Relaxed structures from a DFT study of NF3 adsorbed on fluorinated monoclinic ZrO2(-111), with 18.0 F per nm²

They can include metastable forms and reference structures, such as a clean host or a free molecule. Learned potentials proposed many of the starting structures, and made any amorphous part.

A slab (F51NO48Zr36), relaxed in r2SCAN+rVV10 with the first 48 atoms held:
136
Lattice="11.9703 0 0 -4.9808 11.1149 0 0 0 28" pbc="T T F"
F 9.416 1.998 5.005
F 3.769 5.708 5.004
F -1.879 9.416 5
F 6.556 1.361 5.582
F 0.907 5.067 5.582
F 7.224 8.771 5.582
F 2.499 2.95 5.812
F 8.819 6.657 5.812
F 3.168 10.36 5.813
F -0.054 2.424 5.918
F 6.268 6.127 5.92
F 0.618 9.832 5.919
F 1.662 0.015 6.116
F 7.983 3.722 6.116
F 2.332 7.427 6.116
F 10.669 0.321 6.457
F 5.018 4.027 6.457
F -0.633 7.733 6.457
Zr 9.733 2.516 6.792
Zr 4.082 6.221 6.792
Zr -1.568 9.925 6.79
O 4.276 0.652 6.855
O -1.375 4.358 6.854
O 4.945 8.062 6.856
Zr 6.382 0.217 7.083
Zr 0.731 3.923 7.081
Zr 7.05 7.628 7.082
Zr 3.832 2.529 7.253
Zr -1.818 6.235 7.253
Zr 4.502 9.94 7.253
F 8.421 0.907 7.529
F 2.77 4.612 7.528
F -2.88 8.319 7.529
Zr 0.495 0.382 7.725
Zr 6.815 4.087 7.724
Zr 1.165 7.793 7.724
F 1.828 2.098 7.913
F 8.149 5.802 7.914
F 2.499 9.507 7.915
O 5.924 2.207 7.965
O 0.273 5.912 7.965
O 6.593 9.617 7.966
O -0.662 2.122 8.224
O 5.658 5.827 8.225
O 0.008 9.533 8.225
O 8.57 3.279 8.473
O 2.92 6.984 8.473
O -2.73 10.69 8.473
O 3.849 2.964 9.202
O -1.797 6.672 9.196
O 4.522 10.373 9.204
O 6.66 0.248 9.526
O 1.008 3.948 9.521
O 7.326 7.649 9.512
O 0.222 0.288 9.841
O 6.547 3.991 9.841
O 0.893 7.7 9.841
Zr 5.541 2.03 10.143
Zr -0.087 5.724 10.125
Zr 6.231 9.427 10.13
O 4.247 0.463 10.307
Zr -0.282 2.365 10.337
O -1.403 4.168 10.3
Zr 6.033 6.065 10.331
O 4.925 7.871 10.316
Zr 0.389 9.779 10.345
Zr 8.613 3.543 10.53
O 4.065 5.446 10.548
Zr 2.955 7.247 10.544
Zr -2.693 10.95 10.546
O 9.717 1.733 10.568
O -1.571 9.146 10.578
Zr -2.876 7.584 10.745
Zr 8.425 0.163 10.752
Zr 2.784 3.882 10.766
O 1.779 1.906 11.031
O 8.098 5.609 11.034
O 2.448 9.318 11.038
O 7.319 1.958 11.391
O 1.668 5.667 11.379
O -3.976 9.364 11.363
O 4.492 2.951 11.697
O -1.18 6.627 11.676
O 5.147 10.329 11.7
O -0.253 2.65 12.397
O 6.047 6.276 12.403
O 0.447 10.097 12.411
O 3.328 7.493 12.642
O 2.652 0.079 12.663
O 8.96 3.769 12.655
F 0.176 0.113 12.935
O 2.384 3.697 12.91
O -3.253 7.388 12.894
O 3.089 11.087 12.923
F 0.822 7.537 12.952
Zr 1.499 1.823 13.133
F 6.49 3.769 13.14
Zr 7.813 5.52 13.142
Zr 2.177 9.221 13.158
F 6.248 8.655 13.343
F -0.115 4.989 13.357
F 5.546 1.367 13.459
Zr -1.176 7.068 13.621
Zr 5.198 10.753 13.649
Zr 7.675 1.971 13.672
Zr 4.439 3.386 13.703
Zr 1.926 5.707 13.784
Zr -3.671 9.384 13.784
O 9.745 1.534 13.937
O 4.004 5.295 14.009
O -1.56 8.961 13.958
Zr -1.411 3.397 14.113
Zr 4.899 7.099 14.099
Zr -0.733 10.823 14.122
F 3.242 1.854 14.436
F -2.362 5.56 14.423
F 4 9.245 14.4
F 0.321 2.161 14.756
F 6.677 5.946 14.76
F 1.027 9.622 14.77
F 2.676 7.238 14.937
F 8.424 3.412 14.969
F 6.644 10.297 15.013
F -2.849 10.828 14.996
F 0.165 6.656 15.059
F 7.324 0.995 15.26
F 5.471 3.159 15.315
F 1.761 4.546 15.28
F 8.197 8.204 15.276
F 4.556 0.187 15.918
F -1.076 3.897 15.903
F 5.178 7.583 15.904
F 4.512 10.97 16.287
N 9.692 1.159 16.885
F 10.839 0.947 17.582
F 8.746 1.148 17.847

A slab (F51NO48Zr36), relaxed in r2SCAN+rVV10 with the first 48 atoms held:
136
Lattice="11.9703 0 0 -4.9808 11.1149 0 0 0 28" pbc="T T F"
F 9.416 1.998 5.005
F 3.769 5.708 5.004
F -1.879 9.416 5
F 6.556 1.361 5.582
F 0.907 5.067 5.582
F 7.224 8.771 5.582
F 2.499 2.95 5.812
F 8.819 6.657 5.812
F 3.168 10.36 5.813
F -0.054 2.424 5.918
F 6.268 6.127 5.92
F 0.618 9.832 5.919
F 1.662 0.015 6.116
F 7.983 3.722 6.116
F 2.332 7.427 6.116
F 10.669 0.321 6.457
F 5.018 4.027 6.457
F -0.633 7.733 6.457
Zr 9.733 2.516 6.792
Zr 4.082 6.221 6.792
Zr -1.568 9.925 6.79
O 4.276 0.652 6.855
O -1.375 4.358 6.854
O 4.945 8.062 6.856
Zr 6.382 0.217 7.083
Zr 0.731 3.923 7.081
Zr 7.05 7.628 7.082
Zr 3.832 2.529 7.253
Zr -1.818 6.235 7.253
Zr 4.502 9.94 7.253
F 8.421 0.907 7.529
F 2.77 4.612 7.528
F -2.88 8.319 7.529
Zr 0.495 0.382 7.725
Zr 6.815 4.087 7.724
Zr 1.165 7.793 7.724
F 1.828 2.098 7.913
F 8.149 5.802 7.914
F 2.499 9.507 7.915
O 5.924 2.207 7.965
O 0.273 5.912 7.965
O 6.593 9.617 7.966
O -0.662 2.122 8.224
O 5.658 5.827 8.225
O 0.008 9.533 8.225
O 8.57 3.279 8.473
O 2.92 6.984 8.473
O -2.73 10.69 8.473
O 3.851 2.964 9.198
O -1.799 6.671 9.197
O 4.522 10.374 9.203
O 6.659 0.243 9.518
O 1.004 3.945 9.511
O 7.324 7.653 9.515
O 0.223 0.289 9.841
O 6.544 3.992 9.839
O 0.893 7.699 9.839
Zr 5.556 2.02 10.126
Zr -0.093 5.725 10.124
Zr 6.226 9.431 10.133
O 4.252 0.462 10.309
Zr -0.284 2.362 10.338
O -1.4 4.167 10.305
Zr 6.036 6.067 10.336
O 4.921 7.872 10.316
Zr 0.387 9.773 10.338
Zr 8.608 3.542 10.541
Zr 2.955 7.244 10.544
Zr -2.694 10.951 10.544
O 9.721 1.736 10.567
O 4.07 5.441 10.561
O -1.578 9.147 10.566
Zr 2.769 3.884 10.748
Zr -2.879 7.587 10.748
Zr 8.424 0.175 10.758
O 1.779 1.909 11.033
O 8.098 5.613 11.032
O 2.451 9.315 11.034
O 7.322 1.958 11.376
O 1.668 5.663 11.365
O -3.977 9.368 11.369
O 4.475 2.939 11.678
O -1.172 6.636 11.68
O 5.144 10.342 11.7
O -0.252 2.633 12.404
O 6.062 6.317 12.405
O 0.422 10.036 12.404
O 2.665 0.086 12.659
O 8.985 3.79 12.655
O 3.33 7.481 12.658
F 0.177 0.114 12.945
O 2.399 3.697 12.901
O -3.248 7.393 12.896
O 3.072 11.099 12.909
F 6.498 3.806 12.964
F 0.848 7.509 12.969
Zr 1.51 1.822 13.144
Zr 7.83 5.524 13.145
Zr 2.181 9.226 13.143
F 5.542 1.288 13.344
F 6.231 8.674 13.347
F -0.097 4.984 13.361
Zr 4.49 3.367 13.625
Zr -1.156 7.066 13.625
Zr 5.176 10.772 13.65
Zr 7.596 1.98 13.766
Zr 1.947 5.682 13.8
Zr -3.692 9.384 13.789
O 9.702 1.539 13.999
O 4.051 5.246 14.023
O -1.583 8.95 13.993
Zr -1.415 3.385 14.1
Zr 4.909 7.088 14.098
Zr -0.738 10.798 14.105
F 3.294 1.88 14.431
F -2.351 5.574 14.43
F 3.979 9.262 14.409
F 0.335 2.162 14.757
F 6.664 5.888 14.759
F 1.018 9.585 14.759
F 8.394 3.449 14.965
F 2.748 7.163 14.98
F 6.609 10.32 15.02
F -2.865 10.854 14.979
F 5.826 2.956 15.062
F 0.188 6.647 15.066
F 7.372 0.833 15.258
F 1.774 4.522 15.29
F 8.143 8.21 15.278
F 4.58 0.205 15.887
F -1.093 3.886 15.891
F 5.249 7.636 15.877
N 4.557 10.991 16.686
F 9.423 1.179 17.122
F 3.446 10.393 17.214
F 5.556 10.506 17.484

A slab (F51NO48Zr36), relaxed in r2SCAN+rVV10 with the first 48 atoms held:
136
Lattice="11.9703 0 0 -4.9808 11.1149 0 0 0 28" pbc="T T F"
F 9.416 1.998 5.005
F 3.769 5.708 5.004
F -1.879 9.416 5
F 6.556 1.361 5.582
F 0.907 5.067 5.582
F 7.224 8.771 5.582
F 2.499 2.95 5.812
F 8.819 6.657 5.812
F 3.168 10.36 5.813
F -0.054 2.424 5.918
F 6.268 6.127 5.92
F 0.618 9.832 5.919
F 1.662 0.015 6.116
F 7.983 3.722 6.116
F 2.332 7.427 6.116
F 10.669 0.321 6.457
F 5.018 4.027 6.457
F -0.633 7.733 6.457
Zr 9.733 2.516 6.792
Zr 4.082 6.221 6.792
Zr -1.568 9.925 6.79
O 4.276 0.652 6.855
O -1.375 4.358 6.854
O 4.945 8.062 6.856
Zr 6.382 0.217 7.083
Zr 0.731 3.923 7.081
Zr 7.05 7.628 7.082
Zr 3.832 2.529 7.253
Zr -1.818 6.235 7.253
Zr 4.502 9.94 7.253
F 8.421 0.907 7.529
F 2.77 4.612 7.528
F -2.88 8.319 7.529
Zr 0.495 0.382 7.725
Zr 6.815 4.087 7.724
Zr 1.165 7.793 7.724
F 1.828 2.098 7.913
F 8.149 5.802 7.914
F 2.499 9.507 7.915
O 5.924 2.207 7.965
O 0.273 5.912 7.965
O 6.593 9.617 7.966
O -0.662 2.122 8.224
O 5.658 5.827 8.225
O 0.008 9.533 8.225
O 8.57 3.279 8.473
O 2.92 6.984 8.473
O -2.73 10.69 8.473
O 3.851 2.964 9.198
O -1.799 6.671 9.197
O 4.522 10.374 9.203
O 6.659 0.243 9.518
O 1.004 3.945 9.511
O 7.324 7.653 9.515
O 0.223 0.288 9.841
O 6.544 3.992 9.839
O 0.893 7.7 9.839
Zr 5.556 2.02 10.126
Zr -0.092 5.724 10.124
Zr 6.226 9.431 10.133
O 4.252 0.462 10.31
Zr -0.285 2.363 10.337
O -1.4 4.167 10.306
Zr 6.036 6.067 10.336
O 4.921 7.872 10.316
Zr 0.387 9.773 10.338
Zr 8.608 3.542 10.541
Zr 2.955 7.244 10.543
Zr -2.694 10.951 10.544
O 9.721 1.736 10.567
O 4.07 5.441 10.561
O -1.578 9.147 10.566
Zr 2.768 3.884 10.748
Zr -2.879 7.587 10.748
Zr 8.424 0.175 10.758
O 1.779 1.909 11.033
O 8.098 5.613 11.032
O 2.451 9.315 11.034
O 7.322 1.958 11.376
O 1.667 5.663 11.365
O -3.978 9.368 11.369
O 4.475 2.939 11.678
O -1.172 6.636 11.68
O 5.144 10.342 11.7
O -0.252 2.633 12.404
O 6.062 6.317 12.405
O 0.422 10.036 12.404
O 2.664 0.085 12.659
O 8.985 3.789 12.655
O 3.329 7.48 12.658
F 0.177 0.114 12.945
O 2.399 3.698 12.901
O -3.248 7.393 12.896
O 3.072 11.099 12.909
F 6.498 3.806 12.964
F 0.847 7.509 12.969
Zr 1.51 1.822 13.143
Zr 7.829 5.524 13.145
Zr 2.18 9.226 13.143
F 5.541 1.288 13.344
F 6.231 8.674 13.347
F -0.097 4.984 13.361
Zr 4.49 3.366 13.625
Zr -1.156 7.065 13.625
Zr 5.176 10.771 13.65
Zr 7.596 1.98 13.765
Zr 1.947 5.683 13.8
Zr -3.691 9.384 13.789
O 9.702 1.539 14
O 4.051 5.246 14.023
O -1.582 8.95 13.992
Zr -1.416 3.385 14.1
Zr 4.909 7.088 14.098
Zr -0.738 10.798 14.106
F 3.294 1.879 14.431
F -2.351 5.574 14.43
F 3.979 9.262 14.408
F 0.335 2.162 14.757
F 6.664 5.888 14.759
F 1.018 9.586 14.759
F 8.394 3.449 14.965
F 2.749 7.163 14.98
F 6.61 10.32 15.02
F -2.864 10.853 14.98
F 5.825 2.957 15.062
F 0.188 6.647 15.066
F 7.371 0.834 15.258
F 1.775 4.522 15.291
F 8.144 8.21 15.278
F 4.581 0.206 15.887
F -1.092 3.887 15.891
F 5.249 7.637 15.877
N 4.551 10.977 16.685
F 9.41 1.161 17.132
F 3.438 10.37 17.201
F 5.546 10.489 17.483
